Relaxed structures: SrMg4Ge3

In SrMg4Ge3, every Mg atom was replaced by Li, Cd or In. Each began in the structure of SrMg4Ge3, and the atoms and the lattice relaxed within its symmetry.

SrMg4Ge3 (P4/mmm), relaxed in PBEsol (Quantum ESPRESSO):
{"group": "P4/mmm", "cell": {"a": 4.518, "c": 8.747}, "sites": [["Ge", "1b", 0, 0, 0.5], ["Ge", "2h", 0.5, 0.5, 0.1438], ["Mg", "4i", 0, 0.5, 0.3183], ["Sr", "1a", 0, 0, 0]]}

SrMg4Ge3 (P4/mmm), relaxed in revTPSS (VASP):
{"group": "P4/mmm", "cell": {"a": 4.502, "c": 8.728}, "sites": [["Ge", "1b", 0, 0, 0.5], ["Ge", "2h", 0.5, 0.5, 0.1442], ["Mg", "4i", 0, 0.5, 0.3189], ["Sr", "1a", 0, 0, 0]]}

SrMg4Ge3 (P4/mmm), relaxed in MS-PBEl (VASP):
{"group": "P4/mmm", "cell": {"a": 4.566, "c": 8.863}, "sites": [["Ge", "1b", 0, 0, 0.5], ["Ge", "2h", 0.5, 0.5, 0.1454], ["Mg", "4i", 0, 0.5, 0.3186], ["Sr", "1a", 0, 0, 0]]}

SrMg4Ge3 (P4/mmm), relaxed in LDA (SIESTA):
{"group": "P4/mmm", "cell": {"a": 4.482, "c": 8.692}, "sites": [["Ge", "1b", 0, 0, 0.5], ["Ge", "2h", 0.5, 0.5, 0.1442], ["Mg", "4i", 0, 0.5, 0.3178], ["Sr", "1a", 0, 0, 0]]}

SrLi4Ge3 (P4/mmm), relaxed in PBEsol (Quantum ESPRESSO):
{"group": "P4/mmm", "cell": {"a": 4.343, "c": 8.604}, "sites": [["Ge", "1b", 0, 0, 0.5], ["Ge", "2h", 0.5, 0.5, 0.1378], ["Li", "4i", 0, 0.5, 0.3288], ["Sr", "1a", 0, 0, 0]]}

SrLi4Ge3 (P4/mmm), relaxed in MS-PBEl (VASP):
{"group": "P4/mmm", "cell": {"a": 4.442, "c": 8.643}, "sites": [["Ge", "1b", 0, 0, 0.5], ["Ge", "2h", 0.5, 0.5, 0.1376], ["Li", "4i", 0, 0.5, 0.3292], ["Sr", "1a", 0, 0, 0]]}

SrLi4Ge3 (P4/mmm), relaxed in LDA (SIESTA):
{"group": "P4/mmm", "cell": {"a": 4.29, "c": 8.512}, "sites": [["Ge", "1b", 0, 0, 0.5], ["Ge", "2h", 0.5, 0.5, 0.1396], ["Li", "4i", 0, 0.5, 0.3284], ["Sr", "1a", 0, 0, 0]]}

SrCd4Ge3 (P4/mmm), relaxed in PBEsol (Quantum ESPRESSO):
{"group": "P4/mmm", "cell": {"a": 4.625, "c": 8.589}, "sites": [["Cd", "4i", 0, 0.5, 0.3167], ["Ge", "1b", 0, 0, 0.5], ["Ge", "2h", 0.5, 0.5, 0.1431], ["Sr", "1a", 0, 0, 0]]}

SrCd4Ge3 (P4/mmm), relaxed in LDA (SIESTA):
{"group": "P4/mmm", "cell": {"a": 4.576, "c": 8.538}, "sites": [["Cd", "4i", 0, 0.5, 0.3167], ["Ge", "1b", 0, 0, 0.5], ["Ge", "2h", 0.5, 0.5, 0.1443], ["Sr", "1a", 0, 0, 0]]}

SrIn4Ge3 (P4/mmm), relaxed in PBEsol (Quantum ESPRESSO):
{"group": "P4/mmm", "cell": {"a": 4.444, "c": 10.222}, "sites": [["Ge", "1b", 0, 0, 0.5], ["Ge", "2h", 0.5, 0.5, 0.1228], ["In", "4i", 0, 0.5, 0.3091], ["Sr", "1a", 0, 0, 0]]}

SrIn4Ge3 (P4/mmm), relaxed in revTPSS (VASP):
{"group": "P4/mmm", "cell": {"a": 4.391, "c": 10.272}, "sites": [["Ge", "1b", 0, 0, 0.5], ["Ge", "2h", 0.5, 0.5, 0.1223], ["In", "4i", 0, 0.5, 0.309], ["Sr", "1a", 0, 0, 0]]}

SrIn4Ge3 (P4/mmm), relaxed in MS-PBEl (VASP):
{"group": "P4/mmm", "cell": {"a": 4.506, "c": 10.295}, "sites": [["Ge", "1b", 0, 0, 0.5], ["Ge", "2h", 0.5, 0.5, 0.1247], ["In", "4i", 0, 0.5, 0.3112], ["Sr", "1a", 0, 0, 0]]}

SrIn4Ge3 (P4/mmm), relaxed in LDA (SIESTA):
{"group": "P4/mmm", "cell": {"a": 4.38, "c": 10.274}, "sites": [["Ge", "1b", 0, 0, 0.5], ["Ge", "2h", 0.5, 0.5, 0.1225], ["In", "4i", 0, 0.5, 0.3085], ["Sr", "1a", 0, 0, 0]]}

SrLi4Ge3 (P4/mmm), held on the lattice of SrMg4Ge3, relaxed in r2SCAN (VASP):
{"group": "P4/mmm", "cell": {"a": 4.532, "c": 8.766}, "sites": [["Ge", "1b", 0, 0, 0.5], ["Ge", "2h", 0.5, 0.5, 0.1345], ["Li", "4i", 0, 0.5, 0.3296], ["Sr", "1a", 0, 0, 0]]}

SrLi4Ge3 (P4/mmm), held on the lattice of SrMg4Ge3, relaxed in PBEsol (Quantum ESPRESSO):
{"group": "P4/mmm", "cell": {"a": 4.518, "c": 8.747}, "sites": [["Ge", "1b", 0, 0, 0.5], ["Ge", "2h", 0.5, 0.5, 0.1357], ["Li", "4i", 0, 0.5, 0.3303], ["Sr", "1a", 0, 0, 0]]}

SrLi4Ge3 (P4/mmm), held on the lattice of SrMg4Ge3, relaxed in MS-PBEl (VASP):
{"group": "P4/mmm", "cell": {"a": 4.566, "c": 8.863}, "sites": [["Ge", "1b", 0, 0, 0.5], ["Ge", "2h", 0.5, 0.5, 0.134], ["Li", "4i", 0, 0.5, 0.3299], ["Sr", "1a", 0, 0, 0]]}

SrLi4Ge3 (P4/mmm), held on the lattice of SrMg4Ge3, relaxed in LDA (SIESTA):
{"group": "P4/mmm", "cell": {"a": 4.482, "c": 8.692}, "sites": [["Ge", "1b", 0, 0, 0.5], ["Ge", "2h", 0.5, 0.5, 0.137], ["Li", "4i", 0, 0.5, 0.3292], ["Sr", "1a", 0, 0, 0]]}
